Relaxed structures: β-Al0.5Ga1.5O3/β-Al1.5In0.25Ga0.25O3 on β-AlGaO3(001)

Each layer is strained to the substrate's lattice, and an alloy is one ordered cell. In a superlattice, the layers' middles were held while the interfaces relaxed.

A superlattice of the two layers (Al20Ga18In2O60), relaxed in r2SCAN:
100
Lattice="12.031 0 0 0 2.974 0 5.2677 0 28.0487" pbc="T T T"
O 1.857 0 0.572
O 7.797 1.487 0.684
Ga 4.616 1.487 1.106
Ga 10.642 0 1.162
O 5.647 0 1.399
O 11.639 1.487 1.514
Al 7.453 0 1.803
Ga 1.506 1.487 1.768
O 9.277 0 2.429
O 3.36 1.487 2.487
O 7.27 1.487 3.121
O 1.363 0 3.194
Ga 9.148 1.487 3.834
Al 3.167 0 3.851
O 4.987 0 4.172
O 11.03 1.487 4.203
Ga 12.054 0 4.488
Ga 6.007 1.487 4.494
O 8.751 0 4.997
O 2.824 1.487 4.968
O 12.527 0 6.253
O 6.423 1.487 6.282
Ga 9.224 0 6.761
Ga 3.24 1.487 6.756
O 4.26 0 7.061
O 10.243 1.487 7.067
Al 6.07 0 7.396
Ga 12.138 1.487 7.422
O 7.89 0 8.052
O 1.971 1.487 8.133
O 5.883 1.487 8.742
O 11.996 0 8.823
Al 1.784 0 9.478
Ga 7.748 1.487 9.452
O 3.595 0 9.814
O 9.643 1.487 9.808
Ga 10.658 0 10.125
Ga 4.623 1.487 10.137
O 7.352 0 10.625
O 13.481 1.487 10.607
O 11.119 0 11.89
O 5.084 1.487 11.927
Ga 7.821 0 12.4
Ga 13.909 1.487 12.396
O 2.921 0 12.722
O 8.843 1.487 12.666
Al 4.763 0 13.064
Ga 10.718 1.487 13.061
O 12.593 1.487 13.739
O 6.562 0 13.774
O 4.62 1.487 14.414
O 10.546 0 14.484
Al 12.375 0 15.085
Al 6.456 1.487 15.161
O 14.206 0 15.384
O 8.33 1.487 15.426
Ga 3.208 1.487 15.616
Al 9.241 0 15.742
O 12.037 1.487 16.195
O 6.223 0 16.307
O 3.843 1.487 17.313
O 9.654 0 17.472
Al 12.377 1.487 17.912
Al 6.617 0 18.051
O 13.282 0 18.164
O 7.543 1.487 18.329
Al 9.357 1.487 18.633
In 15.375 0 18.665
O 11.167 1.487 19.246
O 5.427 0 19.413
O 9.206 0 20.016
O 15.357 1.487 20.198
Al 11.008 0 20.612
Al 5.23 1.487 20.801
O 12.855 0 20.899
O 7.076 1.487 21.087
Ga 13.847 1.487 21.262
Al 7.976 0 21.35
O 10.72 1.487 21.756
O 4.955 0 21.928
O 14.526 1.487 22.919
O 8.379 0 23.081
Al 11.051 1.487 23.492
Al 5.316 0 23.662
O 11.957 0 23.754
O 6.232 1.487 23.94
Al 8.056 1.487 24.233
In 14.024 0 24.264
O 9.87 1.487 24.853
O 16.131 0 24.982
O 7.914 0 25.619
O 14.022 1.487 25.807
Al 9.748 0 26.221
Al 15.929 1.487 26.328
O 11.603 0 26.535
O 5.739 1.487 26.682
Al 6.659 0 26.915
Ga 12.578 1.487 26.987
O 15.593 0 27.424
O 9.472 1.487 27.358
